Relaxed structures from a DFT study of Ge on Si's site at the 90° Shockley partial in Si (Fd-3m)

They can include metastable forms and reference structures, such as a clean host or a free molecule. Learned potentials proposed many of the starting structures, and made any amorphous part.

The defect in the dipole's cell (GeSi575), relaxed in r2SCAN:
576
Lattice="18.8602 -18.9094 0.0129 21.0645 18.9094 -0.0214 0 0 15.3992" pbc="T T T"
Si 19.64 -16.15 0.019
Si 21.83 -15.352 0.017
Si 15.071 -12.996 0.015
Si 21.741 -12.996 0.01
Si 17.293 -12.202 0.016
Si 23.924 -12.162 0.012
Si 10.546 -9.865 0.016
Si 17.263 -9.837 0.013
Si 23.905 -9.82 0.005
Si 19.489 -9.052 0.005
Si 19.52 -6.691 0.012
Si 26.128 -6.699 0
Si 8.259 -5.884 0.01
Si 15.07 -5.896 0.005
Si 21.748 -5.901 0.008
Si 28.34 -5.932 0.023
Si 28.385 -3.587 0.031
Si 15.168 -3.529 0.004
Si 21.853 -3.542 0.009
Si 3.679 -2.758 0.02
Si 17.441 -2.751 0.003
Si 24.088 -2.752 0.001
Si 17.739 -0.403 0.012
Si 1.081 0.396 0.03
Si 19.978 0.4 -0.006
Si 20.26 2.749 0.006
Si 34.016 2.706 0.014
Si 7.34 2.79 0.001
Si 13.745 2.895 0.017
Si 29.332 3.431 0.046
Si 22.51 3.544 0.006
Si 36.225 3.548 0.005
Si 15.954 3.606 0.007
Si 29.361 5.828 0.022
Si 16.016 5.941 0.01
Si 22.617 5.903 0.004
Si 31.608 6.642 -0.001
Si 18.226 6.711 0.003
Si 24.862 6.678 0.007
Si 24.892 9.045 0.004
Si 11.644 9.062 -0.009
Si 18.248 9.057 0.005
Si 13.849 9.826 0.026
Si 20.456 9.849 -0.001
Si 27.127 9.828 0.015
Si 20.421 12.205 -0.003
Si 27.102 12.203 0.002
Si 16.02 12.941 -0.011
Si 22.63 12.995 -0.005
Si 22.536 15.353 -0.007
Si 18.104 16.134 -0.011
Si 3.347 -0.399 0.081
Si 7.63 0.427 0.072
Si 13.826 12.158 0.058
Si 30.598 -2.855 0.157
Si 13.349 0.613 0.263
Si 31.136 -0.611 0.661
Si 11.136 0.616 1.254
Si 33.339 -0.607 1.661
Si 11.719 -3.424 1.806
Si 10.579 2.867 1.76
Si 16.323 -16.146 1.942
Si 18.524 -15.345 1.944
Si 18.423 -12.988 1.938
Si 25.025 -12.96 1.923
Si 13.896 -12.256 1.938
Si 20.634 -12.205 1.932
Si 13.887 -9.863 1.927
Si 20.615 -9.853 1.905
Si 27.188 -9.82 1.907
Si 16.125 -9.063 1.936
Si 29.405 -9.096 1.926
Si 9.43 -9.042 1.943
Si 22.814 -9.042 1.93
Si 29.401 -6.776 1.933
Si 16.166 -6.686 1.942
Si 22.834 -6.691 1.932
Si 9.434 -6.637 1.93
Si 18.411 -5.899 1.934
Si 25.05 -5.909 1.926
Si 11.686 -5.824 1.869
Si 25.141 -3.557 1.928
Si 4.833 -3.535 1.949
Si 18.517 -3.537 1.938
Si 33.748 -2.896 1.928
Si 14.057 -2.7 1.908
Si 20.77 -2.749 1.93
Si 21.047 -0.398 1.913
Si 27.612 -0.429 1.884
Si 23.319 0.391 1.863
Si 37.708 0.403 1.915
Si 23.621 2.74 1.918
Si 4.076 2.759 1.934
Si 16.967 2.757 1.937
Si 32.732 3.385 1.931
Si 19.194 3.547 1.933
Si 25.915 3.49 1.915
Si 6.227 3.607 1.905
Si 12.712 3.73 1.921
Si 32.72 5.8 1.921
Si 19.297 5.902 1.929
Si 25.988 5.867 1.921
Si 12.735 6.037 1.931
Si 14.95 6.74 1.935
Si 21.521 6.698 1.928
Si 8.343 6.767 1.862
Si 28.266 9.028 1.938
Si 14.954 9.067 1.946
Si 21.555 9.057 1.927
Si 17.153 9.848 1.93
Si 23.78 9.846 1.926
Si 17.117 12.191 1.928
Si 23.755 12.211 1.924
Si 19.309 12.989 1.923
Si 25.978 13.008 1.927
Si 19.21 15.339 1.915
Si 21.396 16.143 1.916
Si 21.08 18.502 1.926
Si 31.593 -6.011 2.021
Si 27.358 -2.786 1.957
Si 7.057 -2.707 1.957
Si 14.53 -0.372 2.009
Si 4.479 0.413 2.001
Si 16.748 0.403 1.961
Si 30.383 2.645 2.031
Si 28.25 6.628 1.96
Si 31.575 -3.687 2.09
Si 6.792 -0.34 2.107
Si 29.809 0.338 2.323
Si 11.234 -0.342 3.462
Si 34.249 0.334 3.678
Si 9.469 3.683 3.695
Si 26.09 -9.07 3.839
Si 12.775 -9.032 3.847
Si 12.792 -6.632 3.825
Si 24.079 -2.755 3.848
Si 10.659 -2.649 3.754
Si 24.297 -0.401 3.824
Si 36.564 -0.417 3.784
Si 1.102 0.404 3.846
Si 26.514 0.371 3.776
Si 33.983 2.7 3.829
Si 13.686 2.783 3.828
Si 22.524 3.54 3.845
Si 36.206 3.528 3.836
Si 22.629 5.904 3.847
Si 9.451 6.008 3.764
Si 24.876 6.683 3.844
Si 24.91 9.059 3.846
Si 20.412 12.194 3.848
Si 27.146 12.252 3.847
Si 22.62 12.985 3.846
Si 22.518 15.341 3.841
Si 18.107 16.146 3.838
Si 19.647 -16.146 3.869
Si 21.833 -15.343 3.87
Si 15.06 -13.017 3.858
Si 21.735 -12.992 3.862
Si 17.282 -12.22 3.861
Si 23.927 -12.195 3.857
Si 10.546 -9.871 3.863
Si 17.229 -9.86 3.859
Si 23.89 -9.852 3.855
Ge 19.488 -9.06 3.858
Si 19.522 -6.665 3.857
Si 26.093 -6.743 3.85
Si 28.308 -6.041 3.854
Si 15.053 -5.869 3.864
Si 21.75 -5.896 3.856
Si 8.322 -5.804 3.864
Si 28.331 -3.733 3.864
Si 34.816 -3.611 3.88
Si 15.128 -3.492 3.87
Si 21.853 -3.543 3.852
Si 8.31 -3.389 3.854
Si 3.654 -2.767 3.865
Si 17.421 -2.741 3.867
Si 3.334 -0.407 3.87
Si 17.724 -0.391 3.922
Si 13.431 0.426 3.901
Si 19.996 0.397 3.872
Si 20.273 2.749 3.855
Si 26.986 2.699 3.877
Si 7.295 2.892 3.857
Si 15.902 3.555 3.857
Si 29.356 5.82 3.916
Si 15.993 5.907 3.859
Si 31.608 6.633 3.855
Si 18.208 6.689 3.853
Si 11.643 6.773 3.852
Si 18.237 9.039 3.851
Si 11.639 9.093 3.859
Si 13.857 9.817 3.878
Si 20.445 9.839 3.852
Si 27.149 9.859 3.855
Si 13.841 12.139 3.91
Si 16.019 12.956 3.862
Si 30.464 -2.871 4.025
Si 29.323 3.421 3.979
Si 7.704 0.602 4.123
Si 29.907 -0.62 4.531
Si 9.907 0.607 5.124
Si 27.694 -0.615 5.522
Si 10.446 2.851 5.628
Si 11.71 -3.434 5.739
Si 33.413 -0.432 5.714
Si 37.695 0.395 5.704
Si 8.357 6.748 5.714
Si 21.101 18.509 5.743
Si 16.299 -16.156 5.786
Si 18.507 -15.357 5.792
Si 18.412 -12.998 5.79
Si 25.024 -12.945 5.796
Si 13.939 -12.207 5.784
Si 20.625 -12.215 5.793
Si 20.604 -9.864 5.815
Si 13.909 -9.831 5.774
Si 27.195 -9.829 5.76
Si 22.803 -9.061 5.785
Si 29.4 -9.065 5.794
Si 9.428 -9.048 5.79
Si 16.143 -9.048 5.786
Si 16.18 -6.681 5.778
Si 22.816 -6.714 5.782
Si 29.397 -6.743 5.802
Si 9.433 -6.647 5.786
Si 31.601 -6.002 5.844
Si 18.423 -5.898 5.785
Si 25.027 -5.944 5.775
Si 11.68 -5.832 5.763
Si 4.818 -3.552 5.78
Si 25.089 -3.608 5.778
Si 18.531 -3.541 5.782
Si 27.299 -2.898 5.769
Si 33.703 -2.794 5.784
Si 7.027 -2.71 5.771
Si 14.018 -2.695 5.818
Si 20.783 -2.749 5.78
Si 21.065 -0.4 5.791
Si 4.318 0.407 5.822
Si 16.589 0.409 5.845
Si 23.304 0.404 5.772
Si 4.08 2.771 5.783
Si 16.955 2.751 5.784
Si 23.6 2.754 5.781
Si 19.19 3.54 5.777
Si 25.874 3.527 5.781
Si 32.857 3.506 5.787
Si 6.236 3.629 5.801
Si 12.659 3.584 5.754
Si 12.703 5.929 5.762
Si 19.295 5.899 5.777
Si 25.972 5.893 5.78
Si 32.783 5.88 5.775
Si 14.916 6.696 5.785
Si 21.523 6.688 5.773
Si 28.228 6.663 5.81
Si 14.937 9.035 5.799
Si 21.555 9.049 5.773
Si 28.257 9.049 5.787
Si 17.144 9.817 5.777
Si 23.78 9.833 5.772
Si 17.12 12.158 5.773
Si 23.75 12.199 5.768
Si 19.305 12.988 5.771
Si 25.971 12.993 5.77
Si 19.214 15.345 5.766
Si 21.402 16.146 5.767
Si 31.578 -3.679 5.898
Si 6.527 -0.375 5.883
Si 14.266 -0.333 5.947
Si 30.634 2.678 5.889
Si 31.229 0.37 6.176
Si 9.814 -0.373 7.309
Si 26.777 0.331 7.538
Si 10.408 -2.682 7.596
Si 24.453 -0.41 7.64
Si 34.516 0.371 7.601
Si 9.465 3.675 7.587
Si 9.442 5.998 7.641
Si 19.64 -16.15 7.718
Si 21.83 -15.352 7.721
Si 15.071 -12.996 7.714
Si 21.741 -12.996 7.716
Si 17.292 -12.203 7.717
Si 23.924 -12.162 7.712
Si 10.546 -9.865 7.718
Si 17.262 -9.838 7.713
Si 23.906 -9.82 7.712
Si 12.78 -9.053 7.7
Si 19.489 -9.052 7.719
Si 26.111 -9.039 7.688
Si 12.813 -6.667 7.675
Si 19.52 -6.691 7.711
Si 26.128 -6.699 7.7
Si 8.259 -5.884 7.71
Si 15.07 -5.896 7.705
Si 21.748 -5.901 7.709
Si 28.34 -5.932 7.722
Si 28.385 -3.587 7.731
Si 34.807 -3.633 7.685
Si 8.185 -3.511 7.698
Si 15.168 -3.529 7.704
Si 21.853 -3.542 7.708
Si 3.679 -2.758 7.72
Si 17.441 -2.751 7.707
Si 24.088 -2.753 7.7
Si 17.739 -0.403 7.714
Si 36.725 -0.411 7.663
Si 1.081 0.396 7.729
Si 19.978 0.4 7.695
Si 20.26 2.749 7.706
Si 27.024 2.692 7.667
Si 34.016 2.705 7.714
Si 7.34 2.79 7.701
Si 13.745 2.895 7.716
Si 29.332 3.431 7.746
Si 22.51 3.544 7.706
Si 36.225 3.548 7.704
Si 15.954 3.606 7.707
Si 29.361 5.828 7.722
Si 16.016 5.941 7.709
Si 22.617 5.903 7.704
Si 31.608 6.642 7.699
Si 11.647 6.74 7.683
Si 18.226 6.711 7.703
Si 24.862 6.678 7.707
Si 24.892 9.045 7.703
Si 11.644 9.062 7.69
Si 18.248 9.057 7.705
Si 13.849 9.826 7.725
Si 20.456 9.849 7.698
Si 27.127 9.828 7.714
Si 20.421 12.205 7.696
Si 27.102 12.203 7.701
Si 16.02 12.941 7.689
Si 22.63 12.995 7.695
Si 22.536 15.353 7.692
Si 18.104 16.134 7.689
Si 3.348 -0.399 7.781
Si 7.63 0.427 7.771
Si 13.826 12.158 7.758
Si 30.598 -2.854 7.857
Si 13.349 0.613 7.963
Si 31.136 -0.611 8.361
Si 11.136 0.616 8.954
Si 33.34 -0.606 9.361
Si 11.719 -3.424 9.506
Si 10.579 2.867 9.459
Si 16.324 -16.146 9.642
Si 18.525 -15.345 9.644
Si 18.424 -12.989 9.639
Si 25.025 -12.96 9.623
Si 13.896 -12.255 9.638
Si 20.631 -12.199 9.637
Si 13.892 -9.863 9.63
Si 20.599 -9.842 9.637
Si 27.191 -9.82 9.608
Si 16.132 -9.062 9.639
Si 29.408 -9.096 9.627
Si 9.429 -9.042 9.644
Si 22.807 -9.042 9.635
Si 29.401 -6.776 9.633
Si 16.167 -6.686 9.641
Si 22.835 -6.692 9.632
Si 9.434 -6.637 9.63
Si 18.414 -5.906 9.637
Si 25.051 -5.909 9.626
Si 11.686 -5.823 9.569
Si 25.141 -3.557 9.628
Si 4.833 -3.536 9.649
Si 18.519 -3.542 9.64
Si 33.748 -2.896 9.628
Si 20.77 -2.751 9.63
Si 14.057 -2.7 9.608
Si 21.047 -0.399 9.613
Si 27.612 -0.429 9.584
Si 23.319 0.39 9.563
Si 37.709 0.403 9.614
Si 23.621 2.74 9.618
Si 4.077 2.757 9.635
Si 16.967 2.758 9.637
Si 32.732 3.385 9.631
Si 19.194 3.547 9.633
Si 25.915 3.489 9.615
Si 6.227 3.607 9.605
Si 12.713 3.73 9.621
Si 32.72 5.8 9.621
Si 19.297 5.902 9.629
Si 25.988 5.867 9.621
Si 12.736 6.037 9.63
Si 14.95 6.74 9.634
Si 21.521 6.698 9.628
Si 8.343 6.767 9.562
Si 28.265 9.028 9.638
Si 14.954 9.067 9.645
Si 21.555 9.058 9.626
Si 17.153 9.848 9.629
Si 23.78 9.846 9.626
Si 17.117 12.191 9.627
Si 23.754 12.21 9.623
Si 19.309 12.989 9.622
Si 25.978 13.008 9.626
Si 19.21 15.339 9.614
Si 21.396 16.143 9.616
Si 21.08 18.502 9.626
Si 31.593 -6.011 9.721
Si 27.358 -2.786 9.657
Si 7.057 -2.707 9.656
Si 14.53 -0.372 9.709
Si 4.479 0.411 9.701
Si 16.747 0.404 9.662
Si 30.384 2.645 9.731
Si 28.25 6.628 9.66
Si 31.575 -3.686 9.79
Si 6.792 -0.341 9.807
Si 29.809 0.338 10.023
Si 11.234 -0.342 11.162
Si 34.251 0.336 11.378
Si 9.469 3.683 11.395
Si 26.091 -9.07 11.539
Si 12.775 -9.032 11.546
Si 26.094 -6.742 11.55
Si 12.792 -6.632 11.525
Si 24.076 -2.759 11.548
Si 10.658 -2.649 11.453
Si 24.295 -0.404 11.524
Si 36.564 -0.417 11.484
Si 1.103 0.404 11.546
Si 26.513 0.369 11.475
Si 33.986 2.703 11.528
Si 13.686 2.783 11.527
Si 22.524 3.54 11.544
Si 36.21 3.532 11.536
Si 22.628 5.904 11.547
Si 9.451 6.007 11.464
Si 24.875 6.682 11.543
Si 24.909 9.059 11.545
Si 20.412 12.194 11.548
Si 27.145 12.251 11.546
Si 22.619 12.985 11.546
Si 22.518 15.341 11.541
Si 18.108 16.146 11.538
Si 19.648 -16.147 11.569
Si 21.833 -15.344 11.57
Si 15.064 -13.011 11.558
Si 21.735 -12.993 11.562
Si 17.288 -12.214 11.561
Si 23.927 -12.195 11.557
Si 10.546 -9.872 11.563
Si 23.892 -9.852 11.555
Si 17.262 -9.849 11.559
Si 19.488 -9.061 11.558
Si 19.521 -6.7 11.556
Si 28.309 -6.04 11.554
Si 15.054 -5.87 11.564
Si 21.746 -5.905 11.556
Si 8.322 -5.804 11.564
Si 28.331 -3.733 11.563
Si 34.817 -3.611 11.58
Si 15.128 -3.492 11.569
Si 21.849 -3.549 11.552
Si 8.31 -3.389 11.554
Si 3.654 -2.768 11.564
Si 17.422 -2.742 11.566
Si 3.334 -0.408 11.57
Si 17.724 -0.392 11.621
Si 13.431 0.426 11.601
Si 19.996 0.397 11.572
Si 20.273 2.749 11.554
Si 26.985 2.697 11.576
Si 7.296 2.892 11.556
Si 15.902 3.556 11.557
Si 29.355 5.82 11.615
Si 15.993 5.907 11.559
Si 31.607 6.633 11.554
Si 18.208 6.689 11.552
Si 11.644 6.773 11.552
Si 18.237 9.039 11.55
Si 11.641 9.093 11.559
Si 13.858 9.817 11.578
Si 20.445 9.838 11.552
Si 27.148 9.859 11.555
Si 13.841 12.139 11.61
Si 16.019 12.956 11.562
Si 30.465 -2.871 11.725
Si 29.323 3.421 11.679
Si 7.704 0.601 11.823
Si 29.907 -0.62 12.23
Si 9.907 0.607 12.824
Si 27.694 -0.616 13.222
Si 10.446 2.851 13.328
Si 11.709 -3.434 13.438
Si 33.413 -0.431 13.413
Si 37.696 0.395 13.404
Si 8.358 6.747 13.414
Si 21.101 18.509 13.442
Si 16.299 -16.155 13.486
Si 18.507 -15.357 13.492
Si 18.413 -12.998 13.489
Si 25.024 -12.945 13.495
Si 13.94 -12.207 13.483
Si 20.623 -12.209 13.487
Si 20.588 -9.853 13.482
Si 13.914 -9.831 13.47
Si 27.198 -9.829 13.458
Si 22.797 -9.06 13.479
Si 29.402 -9.065 13.493
Si 9.427 -9.048 13.488
Si 16.15 -9.048 13.482
Si 16.181 -6.681 13.478
Si 22.817 -6.714 13.481
Si 29.398 -6.743 13.502
Si 9.433 -6.647 13.485
Si 31.602 -6.001 13.543
Si 18.426 -5.905 13.481
Si 25.028 -5.944 13.475
Si 11.68 -5.832 13.463
Si 4.818 -3.553 13.48
Si 25.089 -3.609 13.478
Si 18.532 -3.546 13.479
Si 27.299 -2.898 13.468
Si 20.783 -2.75 13.479
Si 33.703 -2.794 13.483
Si 7.027 -2.71 13.471
Si 14.017 -2.695 13.517
Si 21.065 -0.401 13.49
Si 4.319 0.405 13.521
Si 16.589 0.41 13.544
Si 23.303 0.403 13.472
Si 4.081 2.769 13.481
Si 16.954 2.751 13.484
Si 23.6 2.753 13.48
Si 19.19 3.54 13.476
Si 25.874 3.526 13.48
Si 32.858 3.507 13.486
Si 6.237 3.629 13.5
Si 12.659 3.584 13.454
Si 12.704 5.929 13.462
Si 19.295 5.899 13.476
Si 25.972 5.893 13.479
Si 32.783 5.88 13.475
Si 14.916 6.696 13.485
Si 21.523 6.688 13.473
Si 28.228 6.663 13.509
Si 14.937 9.036 13.5
Si 21.555 9.049 13.473
Si 28.256 9.049 13.486
Si 17.145 9.817 13.476
Si 23.78 9.833 13.472
Si 17.12 12.158 13.472
Si 23.75 12.198 13.468
Si 19.305 12.988 13.471
Si 25.971 12.992 13.47
Si 19.214 15.345 13.466
Si 21.403 16.146 13.466
Si 31.579 -3.679 13.597
Si 6.527 -0.375 13.583
Si 14.266 -0.333 13.646
Si 30.635 2.678 13.588
Si 31.229 0.37 13.875
Si 9.814 -0.374 15.009
Si 26.777 0.331 15.238
Si 10.408 -2.682 15.296
Si 24.453 -0.41 15.339
Si 34.516 0.371 15.301
Si 9.465 3.675 15.287
Si 9.442 5.998 15.341
Si 12.78 -9.053 15.395
Si 26.111 -9.038 15.383
Si 12.814 -6.667 15.374
Si 34.807 -3.633 15.384
Si 8.185 -3.511 15.398
Si 36.725 -0.411 15.362
Si 27.025 2.692 15.366
Si 11.647 6.74 15.382
